Relaxed structures: amorphous Al72Mg23Nb5 oxide

A learned potential made each cell by melting and quenching, and DFT then relaxed it at 0 K.

A cell of the glass, with its volume free (Al30Mg10Nb2O60), relaxed in r2SCAN+rVV10:
102
Lattice="10.4595 0 0 0 10.4595 0 0 0 10.4595" pbc="T T T"
Al 8.549 0.056 0.034
O 6.484 7.499 0.251
O 1.453 9.373 0.373
O 6.222 2.246 0.509
Mg 0.188 7.876 0.553
O 9.125 6.497 0.868
Mg 9.896 2.193 1.046
O 4.124 6.984 1.049
O 0.957 3.687 1.112
O 8.833 3.866 1.069
Al 2.768 5.814 1.055
O 6.481 5.005 1.31
O 1.135 6.343 1.35
O 8.648 0.673 1.65
Al 10.2 5.09 1.564
O 5.848 10.43 1.655
Al 5.803 6.564 1.757
Al 2.456 2.759 1.97
Al 1.166 9.909 2.019
Al 5.665 1.718 2.092
O 3.296 4.443 2.058
O 0.845 1.188 2.171
O 3.913 1.72 2.216
O 10.099 8.898 2.415
Mg 8.938 7.277 2.846
O 6.889 7.669 2.777
Mg 8.077 3.905 2.922
Al 6.265 9.354 2.954
Al 9.04 10.177 3.055
O 2.296 9.531 3.228
O 9.724 5.448 3.309
O 6.468 2.561 3.407
O 5.113 6.144 3.387
Mg 3.607 0.405 3.654
Al 3.81 5.011 3.655
O 2.035 2.666 3.753
O 9.359 2.683 3.799
Al 0.439 1.816 3.912
O 7.503 10.12 3.883
Mg 3.069 8.013 4.045
O 4.85 9.249 3.982
O 2.592 6.13 4.247
O 7.14 4.871 4.368
Al 6.659 6.606 4.413
O 9.847 0.363 4.47
Mg 7.839 1.53 4.577
O 8.37 7.128 4.804
O 4.204 3.804 4.907
Al 6.02 3.64 5.002
Al 9.433 5.784 5.093
Al 2.635 2.641 5.51
O 3.818 1.015 5.606
O 1.369 1.166 5.627
Al 1.885 5.616 5.742
O 5.76 7.337 5.749
Al 4.968 8.862 5.715
O 1.256 3.979 5.773
O 6.497 2.186 5.961
O 0.44 6.6 6.03
O 3.224 8.805 5.952
Al 10.168 0.413 6.22
Al 2.305 10.253 6.399
O 9.081 4.629 6.455
Al 5.248 1.193 6.704
O 6.127 4.691 6.73
O 0.632 9.422 6.686
O 5.86 9.98 6.729
O 9.881 2.05 6.989
Al 0.061 3.673 7.03
O 3.036 5.657 7.031
O 8.608 0.078 7.108
O 3.048 2.871 7.273
Al 0.475 7.812 7.367
Mg 4.375 4.25 7.524
Al 7.676 4.329 7.486
Mg 6.076 6.599 7.501
Al 7.258 9.676 7.762
O 2.42 0.219 8.171
O 7.238 8.021 8.19
Al 8.76 1.538 8.291
O 4.888 1.417 8.414
Al 2.952 6.467 8.527
O 1.911 7.892 8.544
Al 3.184 1.77 8.608
O 7.761 2.964 8.577
O 9.813 7.204 8.571
O 0.426 4.041 8.651
O 4.59 7.001 8.681
O 7.584 5.483 8.883
O 7.25 0.174 9.268
O 5.291 4.222 9.32
Al 2.46 9.413 9.41
Nb 8.277 7.177 9.675
O 9.643 1.217 9.757
O 2.609 5.301 9.816
Al 1.582 3.819 9.862
O 4.162 9.441 9.908
Mg 5.493 0.511 10.094
O 2.621 2.417 10.125
Al 4.887 7.883 10.135
Nb 6.773 3.911 10.274
O 8.969 8.858 10.346

A cell of the glass, with its volume free (Al30Mg9Nb2O59), relaxed in r2SCAN+rVV10:
100
Lattice="10.3625 0 0 0 10.3625 0 0 0 10.3625" pbc="T T T"
O 1.527 2.649 0.122
O 6.316 4.345 0.06
Al 4.673 4.976 0.217
O 4.521 6.667 0.365
Al 6.217 2.543 0.608
Al 2.643 8.766 0.625
O 1.011 9.254 0.823
O 8.707 9.399 0.835
O 3.838 10.024 0.79
O 0.895 5.769 1.06
O 5.957 8.476 1.141
O 6.331 0.774 1.196
Al 8.236 0.79 1.214
Al 7.646 7.998 1.232
Mg 8.059 4.598 1.32
O 10.017 1.144 1.383
Al 0.456 2.675 1.552
O 3.992 4.337 1.749
O 8.398 6.483 1.799
Al 5.215 9.932 1.843
O 2.799 7.696 2.01
O 6.671 3.251 2.334
O 9.391 3.504 2.328
Mg 4.692 7.286 2.262
Mg 0.052 9.844 2.319
Al 1.443 6.711 2.413
O 1.683 2.743 2.881
Al 2.776 4.102 3.049
Al 5.367 4.235 2.958
O 8.165 0.844 3.103
O 5.72 5.912 3.197
O 0.161 7.777 3.22
O 7.755 8.505 3.197
Al 8.86 7.122 3.352
O 4.84 9.266 3.413
Al 8.565 2.544 3.605
O 2.074 5.603 3.719
O 1.224 10.299 3.847
O 4.142 3.617 4.087
Al 1.313 1.682 4.28
Al 7.816 9.919 4.274
O 10.033 2.098 4.664
O 8.452 6.165 4.73
O 2.643 7.992 4.817
Mg 6.508 6.233 4.899
Al 4.246 8.874 4.98
Nb 0.824 8.85 5.061
O 7.734 2.954 5.167
O 9.279 9.37 5.189
O 6.643 0.171 5.473
O 2.417 1.909 5.543
Al 2.202 6.308 5.527
Al 4.026 3.813 5.827
O 0.536 6.926 5.847
O 5.517 7.808 5.802
O 5.217 5.134 6.002
Al 9.481 5.852 6.117
Al 9.339 2.721 6.212
O 10.219 4.28 6.189
O 2.523 4.691 6.259
O 3.873 9.894 6.371
O 4.78 2.37 6.571
Nb 6.701 1.796 6.672
O 0.897 9.677 6.684
O 8.657 1.155 6.789
Al 3.275 1.272 6.916
Al 4.852 6.558 6.93
O 3.194 7.121 7.106
Mg 6.243 9.321 7.098
Al 9.439 10.001 7.172
Al 1.218 3.948 7.423
O 8.384 6.061 7.466
O 8.132 8.864 7.555
O 7.539 3.249 7.816
O 2.427 2.661 7.991
O 10.226 2.688 8.035
Al 3.294 8.963 7.96
O 6.218 0.771 8.096
O 5.659 6.345 8.406
O 2.964 0.341 8.467
Al 8.419 7.452 8.489
Mg 7.073 5.023 8.638
O 1.012 5.291 8.553
O 5.016 8.884 8.653
O 10.074 10.301 8.831
Mg 2.644 6.283 8.915
Mg 1.115 1.296 8.96
Al 8.808 2.995 9.068
O 3.536 4.634 9.35
O 2.51 8.16 9.341
O 9.914 7.443 9.44
Mg 4.742 0.409 9.539
Al 3.059 3.004 9.647
Al 5.615 7.603 9.742
O 8.994 4.593 9.863
Al 0.012 5.733 9.919
O 7.374 7.362 9.878
Al 10.112 9.096 10.055
O 4.611 2.288 10.155
O 7.943 2.124 10.352

A cell of the glass, with its volume free (Al30Mg10Nb2O60), relaxed in r2SCAN+rVV10:
102
Lattice="10.2971 0 0 0 10.2971 0 0 0 10.2971" pbc="T T T"
Al 1.538 2.495 0.14
O 7.418 2.653 0.213
O 10.23 1.957 0.646
O 1.876 4.096 0.609
O 2.621 1.267 0.807
O 7.931 8.238 0.853
Al 3.667 7.023 1.057
O 2.524 8.333 1.055
O 5.261 7.674 1.297
O 10.245 9.301 1.329
O 5.723 4.517 1.498
O 8.574 5.114 1.48
O 5.473 1.614 1.597
Al 7.363 3.857 1.574
O 0.951 6.239 1.686
Al 10.008 0.714 1.857
O 8.256 0.397 1.978
Al 3.759 1.743 2.093
Al 1.043 8.031 2.094
Al 2.122 4.713 2.189
O 3.462 5.871 2.338
Al 8.562 8.785 2.5
Al 6.85 1.231 2.604
O 3.416 3.402 2.583
Al 9.741 5.632 2.766
Al 4.676 4.689 2.985
Al 5.617 7.641 2.98
O 7.48 2.872 3.083
O 9.69 7.425 3.111
O 0.773 4.373 3.29
O 0.549 1.1 3.368
O 3.541 0.669 3.466
O 7.177 8.174 3.499
O 1.533 8.783 3.7
O 5.641 6.073 3.806
O 6.36 0.257 3.931
O 4.486 8.539 3.912
O 9.03 9.687 4.082
O 8.645 5.167 4.166
Al 1.977 0.459 4.412
Al 8.148 3.574 4.61
Al 2.916 8.174 4.581
Al 0.957 3.327 4.668
O 4.508 4.187 4.733
Mg 7.49 6.577 4.733
Al 4.742 10.2 4.709
Al 9.624 0.886 4.81
O 2.975 6.471 4.898
O 9.631 2.676 5.014
Mg 10.111 8.267 5.03
Al 7.425 9.479 4.988
O 2.254 2.206 5.067
Al 4.656 5.826 5.474
Al 3.886 2.773 5.575
O 3.069 9.673 5.593
O 5.013 1.409 5.721
O 0.56 0.192 5.885
O 8.17 8.061 5.935
O 8.085 0.702 5.974
O 7.062 3.337 5.958
O 1.151 4.44 6.041
O 5.946 9.315 6.145
O 6.232 6.3 6.323
Al 2.036 5.951 6.414
O 1.008 7.458 6.385
Al 6.63 1.716 6.488
O 3.726 5.997 7.057
Al 6.683 7.914 7.086
O 3.923 3.376 7.158
O 8.878 5.066 7.192
Mg 6.903 4.724 7.337
Mg 1.985 9.804 7.254
Mg 9.451 0.459 7.466
Nb 10.286 4.044 7.657
O 9.365 2.367 7.921
Mg 5.067 10.13 7.902
O 6.315 1.451 8.18
O 1.259 5.682 8.187
Al 0.841 7.519 8.196
O 3.263 0.61 8.287
O 5.281 8.048 8.322
O 0.209 9.256 8.314
Al 3.362 2.404 8.418
Al 3.88 7.021 8.422
O 2.525 8.149 8.547
O 7.707 8.335 8.565
O 1.626 2.717 8.692
O 6.603 5.155 9.214
O 8.736 0.453 9.463
O 9.678 4.202 9.555
O 9.966 7.101 9.561
Al 8.975 2.334 9.697
O 4.577 2.96 9.708
Nb 9.061 8.927 9.73
Mg 8.375 5.752 9.88
O 3.954 6.009 9.899
Al 5.859 1.639 9.984
O 5.242 10.219 9.959
Al 5.148 4.631 10.07
Mg 0.834 5.492 10.142
Mg 6.173 8.511 10.113
Mg 3.188 9.893 10.138

A cell of the glass, with its volume free (Al30Mg9Nb2O59), relaxed in r2SCAN+rVV10:
100
Lattice="10.3529 0 0 0 10.3529 0 0 0 10.3529" pbc="T T T"
O 1.408 0.965 0.136
O 0.015 4.062 0.199
O 2.831 3.805 0.297
O 6.166 5.937 0.33
O 5.209 8.574 0.286
Al 6.754 9.384 0.43
Mg 4.399 2.583 0.528
Mg 3.56 9.639 0.683
O 7.854 3.08 1.12
Al 2.8 5.352 1.142
O 6.798 0.617 1.227
O 8.468 5.447 1.197
Al 1.342 8.086 1.39
O 10.033 8.771 1.379
O 3.535 1.134 1.527
Al 1.781 1.66 1.75
Al 9.385 3.852 1.659
O 1.313 6.267 1.655
Al 7.203 6.525 1.696
O 7.475 8.24 1.703
O 10.21 2.171 1.908
O 2.755 8.624 2.276
O 5.468 2.947 2.497
O 4.027 5.342 2.483
Al 8.842 8.635 2.805
Mg 7.027 1.623 2.878
O 2.187 2.925 2.983
O 1.317 0.415 3.052
Al 0.447 5.932 3.199
Mg 3.927 1.936 3.313
O 6.668 5.993 3.293
O 8.82 0.043 3.419
Al 10.159 1.17 3.37
O 9.74 4.464 3.36
O 9.8 7.29 3.514
Nb 5.269 4.538 3.582
Al 2.508 9.663 3.662
O 1.881 5.62 4.147
O 3.841 0.283 4.226
Al 2.303 3.925 4.399
O 7.685 8.393 4.409
O 7.374 2.934 4.532
O 4.041 3.52 4.644
O 6.521 0.482 4.669
Mg 3.291 7.014 4.657
O 5.027 8.113 4.703
Al 9.055 3.571 4.782
Al 6.471 7.06 4.826
O 9.974 2.061 4.853
O 2.111 8.568 4.915
Al 5.103 9.809 5.051
O 5.21 5.687 5.241
Al 8.297 9.923 5.151
Mg 9.197 7.337 5.437
O 9.766 9.2 5.783
Al 6.903 1.779 5.859
O 1.507 3.821 5.947
O 7.565 6.59 6.185
Al 1.026 8.688 6.282
O 8.97 4.211 6.363
O 0.42 6.879 6.434
Mg 0.723 2.128 6.523
O 3.039 6.31 6.477
Al 1.473 5.49 6.615
O 8.013 0.589 6.676
O 1.47 0.309 6.843
O 4.862 9.847 6.806
O 5.668 2.088 7.022
Al 4.598 5.683 7.024
Al 7.782 5.174 7.194
O 6.118 4.748 7.504
O 2.154 8.49 7.703
Al 3.913 8.655 7.702
O 3.785 4.39 7.988
Al 4.931 0.769 8.148
O 4.852 7.209 8.145
Al 5.223 3.368 8.192
Al 8.23 0.144 8.435
O 1.272 2.275 8.426
O 1.262 5.069 8.414
Nb 1.646 0.088 8.737
O 10.147 9.824 8.706
O 4.02 2.141 8.925
Al 2.47 3.574 8.871
O 8.361 5.003 8.887
O 3.674 9.995 8.948
Mg 1.827 7.053 9.026
O 6.423 0.502 9.089
O 8.66 1.606 9.323
Al 10.054 5.301 9.376
O 10.249 7.011 9.547
O 8.026 9.038 9.564
O 6.137 3.248 9.786
Al 4.946 6.993 9.934
Mg 10.324 2.208 10.005
Al 9.704 8.599 9.965
O 1.776 8.77 10.172
Al 7.205 1.804 10.291
Al 7.341 4.555 10.335
O 3.318 6.476 10.263

A cell of the glass, with its volume free (Al30Mg10Nb2O60), relaxed in r2SCAN+rVV10:
102
Lattice="10.5542 0 0 0 10.5542 0 0 0 10.5542" pbc="T T T"
Mg 2.376 1.401 0.017
Mg 4.371 3.835 0.031
O 8.804 2.204 0.216
O 4.393 1.829 0.417
O 2.462 5.498 0.541
O 0.64 7.852 0.502
Mg 5.078 6.638 0.647
Al 2.21 7.257 0.74
O 6.692 1.074 1.36
O 1.143 1.718 1.583
Al 0.385 3.309 1.604
Al 7.316 7.682 1.632
Al 7.953 2.491 1.848
O 4.521 4.836 1.763
O 3.356 0.074 1.934
O 8.529 6.474 1.859
Al 4.837 1.002 1.986
Mg 9.966 8.134 1.996
O 9.366 3.588 2.281
O 8.17 9.083 2.289
O 7.002 3.93 2.416
Al 2.84 5.178 2.425
O 5.751 7.459 2.411
O 2.592 7.017 2.494
Al 1.831 0.484 2.64
O 1.387 4.219 2.662
Al 7.331 10.538 2.666
Al 8.42 5.002 2.769
O 1.045 9.411 2.789
Al 5.35 4.005 3.113
O 4.971 2.269 3.207
O 8.271 1.331 3.322
O 5.676 10.197 3.295
O 0.013 7.141 3.569
Al 5.215 8.472 3.699
O 3.389 4.535 4.04
Nb 1.664 8.025 3.994
O 2.106 1.31 4.185
Mg 1.685 3.255 4.385
O 8.564 5.385 4.497
O 3.653 8.145 4.558
O 5.829 4.875 4.665
Mg 4.903 1.109 4.789
Al 8.787 1.857 4.977
O 10.284 2.768 5.099
Al 9.92 6.44 5.136
O 1.336 9.412 5.32
O 5.984 8.348 5.354
Al 4.302 4.605 5.519
O 1.204 6.693 5.547
Al 2.221 0.343 5.624
O 7.583 2.986 5.657
Al 7.277 4.759 5.696
O 9.062 7.92 5.674
O 3.867 10.402 5.829
O 8.943 0.385 6.024
O 4.384 2.862 5.969
Al 4.367 8.77 6.142
O 6.291 0.87 6.181
Mg 10.161 9.402 6.237
Al 7.42 7.893 6.268
O 1.701 3.906 6.437
Al 5.999 2.524 6.729
Al 10.51 3.53 6.655
O 9.955 5.302 6.721
O 3.685 5.746 6.669
Al 1.907 5.645 6.766
O 7.416 6.226 6.826
Al 7.567 0.196 7.108
O 1.776 1.191 7.068
O 6.266 4.146 7.329
Mg 3.072 2.616 7.552
O 7.314 9.062 7.625
O 4.2 8.353 7.815
Al 8.818 5.946 7.919
O 0.502 9.29 7.903
O 9.876 2.923 8.11
O 5.013 1.88 8.249
Al 1.326 0.148 8.405
O 1.803 5.891 8.511
Mg 3.827 6.528 8.497
O 7.699 1.036 8.686
O 8.979 7.389 8.786
Al 6.492 4.583 8.998
O 8.253 4.823 9.165
Al 7.701 8.513 9.331
O 2.799 10.461 9.329
O 2.724 3.254 9.444
Al 4.027 9.246 9.358
Mg 10.413 8.449 9.462
O 0.372 0.89 9.642
Al 9.356 3.502 9.635
O 5.097 5.483 9.559
Al 9.202 0.757 9.778
Nb 5.916 1.37 9.756
Al 1.705 4.657 9.759
O 5.535 10.056 9.795
O 6.347 3.251 10.127
O 8.84 9.632 10.089
O 3.617 7.816 10.362
O 0.226 4.065 10.517
O 6.745 7.663 10.524

A cell of the glass, with its volume free (Al30Mg10Nb2O60), relaxed in r2SCAN+rVV10:
102
Lattice="10.2883 0 0 0 10.2883 0 0 0 10.2883" pbc="T T T"
O 7.026 0.186 0.031
O 5.372 2.229 0.25
O 7.997 5.672 0.252
Mg 0.429 2.071 0.354
O 0.882 5.471 0.354
O 4.186 9.658 0.401
O 1.263 9.452 0.514
O 6.474 7.619 0.828
Al 2.701 0.205 0.887
O 9.417 3.459 0.942
Al 2.077 4.286 0.91
Mg 1.594 7.299 0.986
Al 7.436 9.068 1.078
O 5.471 5.035 1.213
O 3.672 7.262 1.345
Al 6.092 1.135 1.414
O 9.041 8.739 1.431
O 10.1 1.107 1.887
O 1.747 2.957 2.031
Al 0.072 9.601 2.056
Mg 4.964 8.542 2.187
O 2.702 5.186 2.296
Al 4.337 5.832 2.278
Mg 7.215 6.224 2.323
O 7.38 1.845 2.404
Al 8.833 2.772 2.439
O 6.453 9.802 2.38
O 2.444 0.34 2.664
O 1.073 8.123 2.655
O 5.044 1.34 3.151
Al 0.938 1.522 3.255
O 5.404 6.813 3.289
Al 2.681 3.754 3.405
O 7.962 4.287 3.353
O 8.095 7.304 3.728
Al 6.733 0.75 3.761
O 9.965 2.769 3.815
O 4.399 4.169 3.834
O 3.925 8.949 3.895
O 0.264 10.099 3.928
Mg 9.988 7.522 4.013
Al 1.981 9.083 3.959
Mg 6.194 3.437 4.098
Al 3.65 0.747 4.176
O 2.313 2.212 4.361
O 0.028 5.725 4.745
Al 4.731 7.596 4.738
O 7.115 2.018 5.007
Nb 9.193 4.281 4.964
O 2.156 4.523 4.974
O 7.28 9.892 4.984
O 1.362 7.906 5.142
Al 7.616 8.175 5.14
O 2.335 10.233 5.311
Al 1.754 6.231 5.424
O 3.656 6.404 5.357
Al 4.021 4.693 5.581
O 4.43 1.118 5.76
O 6.057 7.715 5.872
Al 1.787 2.982 5.965
Mg 0.18 9.786 5.997
O 5.553 3.994 6.176
O 9.081 8.127 6.163
O 0.054 3.361 6.296
O 7.986 4.702 6.268
Al 7.293 0.851 6.366
Al 3.075 0.243 6.904
O 9.015 0.913 6.905
Al 4.794 2.432 6.853
O 3.266 3.561 6.922
O 1.914 6.373 7.141
O 1.61 1.7 7.243
O 3.973 8.889 7.257
Al 6.969 3.899 7.529
O 6.446 2.141 7.596
Al 2.486 7.95 7.637
Al 5.81 8.264 7.571
O 1.55 9.485 7.705
O 6.599 9.901 7.664
Al 10.029 2.245 7.776
Al 8.998 7.455 7.823
O 3.938 1.425 8.164
O 7.312 7.231 8.212
O 9.844 6.009 8.417
O 8.601 3.454 8.476
Al 2.544 2.526 8.725
Mg 8.292 0.048 8.757
Mg 1.579 5.527 8.757
O 9.488 8.778 8.833
O 6.09 4.69 8.917
O 5.065 7.307 8.946
Mg 5.594 0.834 9.044
O 0.887 3.46 8.976
O 9.99 1.034 9.193
Al 0.582 9.767 9.181
O 2.401 7.489 9.365
Al 6.535 6.444 9.647
Nb 9.345 4.704 9.755
O 3.281 4.017 9.852
O 2.238 1.478 10.127
Al 3.951 7.976 10.067
Al 5.093 3.923 10.205
